Relaxed structures from a DFT study of the recoil ejection of Al from the surface of bare α-Al2O3(0001)

They can include metastable forms, forms that only their symmetry keeps from distorting, and reference structures, such as a clean host or a free molecule. Many lattices were held, and may come from another functional. Learned potentials proposed many of the starting structures, and made any amorphous part.

A slab (56 Al and 84 O atoms), relaxed in r2SCAN with the first 35 atoms held:
140
Lattice="12.5758 0 0 -6.2879 10.891 0 0 0 20.8" pbc="T T F"
Al 0.001 0 2
Al 8.085 1.556 2
Al 3.594 3.112 2
Al -0.897 4.668 2
Al 7.187 6.224 2
Al 2.696 7.78 2
Al -1.796 9.335 2
O 11.002 0.59 2.137
O 1.299 1.069 2.137
O 3.871 1.453 2.137
O 6.511 2.146 2.137
O 9.383 2.625 2.137
O -0.621 3.009 2.137
O 2.019 3.702 2.137
O 4.892 4.181 2.137
O 7.464 4.565 2.137
O -2.472 5.258 2.137
O 0.401 5.737 2.137
O 2.972 6.121 2.137
O 5.612 6.814 2.137
O -4.091 7.293 2.137
O -1.519 7.677 2.137
O 1.121 8.369 2.137
O 3.994 8.848 2.137
O 6.565 9.233 2.137
O -3.37 9.925 2.137
O -0.498 10.404 2.137
O 2.074 10.789 2.137
Al 5.39 1.038 3.002
Al 0.899 2.594 3.002
Al 8.984 4.149 3.002
Al 4.492 5.705 3.002
Al 0.001 7.261 3.002
Al -4.491 8.817 3.002
Al 3.594 10.373 3.002
Al 2.696 0.519 3.282
Al 10.78 2.075 3.282
Al 6.289 3.631 3.282
Al 1.797 5.187 3.282
Al -2.694 6.742 3.282
Al 5.391 8.298 3.282
Al 0.899 9.854 3.282
O 4.277 0.062 4.281
O 6.792 0.561 4.281
O 9.594 0.934 4.281
O -0.214 1.618 4.281
O 2.301 2.117 4.281
O 5.102 2.49 4.281
O 7.87 3.174 4.281
O 10.385 3.673 4.281
O 0.611 4.045 4.281
O 3.379 4.73 4.281
O 5.894 5.229 4.281
O 8.696 5.601 4.281
O -1.112 6.286 4.281
O 1.402 6.785 4.281
O 4.204 7.157 4.281
O 6.972 7.842 4.281
O -3.089 8.34 4.281
O -0.287 8.713 4.281
O 2.481 9.397 4.281
O 4.995 9.896 4.281
O -4.778 10.269 4.281
Al 0.001 0 5.177
Al 8.085 1.557 5.177
Al 3.594 3.112 5.177
Al -0.897 4.668 5.177
Al 7.187 6.224 5.177
Al 2.695 7.78 5.177
Al -1.795 9.335 5.177
Al 5.39 1.038 5.583
Al 0.899 2.593 5.583
Al 8.984 4.15 5.582
Al 4.493 5.705 5.582
Al 0.001 7.261 5.583
Al -4.49 8.817 5.583
Al 3.594 10.373 5.582
O 8.373 0.104 6.478
O 11.175 0.477 6.479
O 1.114 0.976 6.478
O 3.882 1.66 6.478
O 6.684 2.033 6.478
O 9.199 2.532 6.478
O -0.61 3.216 6.478
O 2.193 3.589 6.478
O 4.708 4.088 6.478
O 7.475 4.772 6.478
O -2.299 5.145 6.478
O 0.216 5.643 6.478
O 2.984 6.328 6.478
O 5.786 6.701 6.478
O 8.301 7.199 6.479
O -1.508 7.884 6.478
O 1.294 8.256 6.478
O 3.809 8.755 6.478
O 6.577 9.44 6.478
O -3.197 9.812 6.479
O -0.682 10.311 6.478
Al 2.696 0.519 7.478
Al 10.78 2.075 7.477
Al 6.289 3.631 7.478
Al 1.798 5.187 7.477
Al -2.694 6.742 7.478
Al 5.391 8.298 7.478
Al 0.899 9.854 7.477
Al 0.001 0.001 7.759
Al 8.085 1.556 7.758
Al 3.594 3.112 7.758
Al -0.897 4.668 7.758
Al 7.187 6.224 7.759
Al 2.696 7.78 7.758
Al -1.796 9.336 7.759
O 6.965 0.448 8.623
O 9.605 1.141 8.622
O -0.399 1.525 8.623
O 2.474 2.004 8.623
O 5.114 2.697 8.623
O 7.686 3.081 8.622
O -2.017 3.56 8.622
O 0.622 4.252 8.622
O 3.194 4.636 8.622
O 6.067 5.116 8.623
O 8.707 5.808 8.623
O -1.297 6.192 8.623
O 1.576 6.671 8.622
O 4.215 7.364 8.622
O 6.787 7.748 8.623
O -2.915 8.227 8.623
O -0.276 8.92 8.623
O 2.296 9.304 8.622
O 5.169 9.783 8.623
O -4.767 10.476 8.623
O -2.195 10.86 8.623
Al 5.391 1.038 8.763
Al 0.899 2.594 8.765
Al 8.984 4.15 8.764
Al 4.492 5.705 8.763
Al 0.001 7.261 8.764
Al -4.49 8.817 8.762
Al 3.593 10.373 8.76
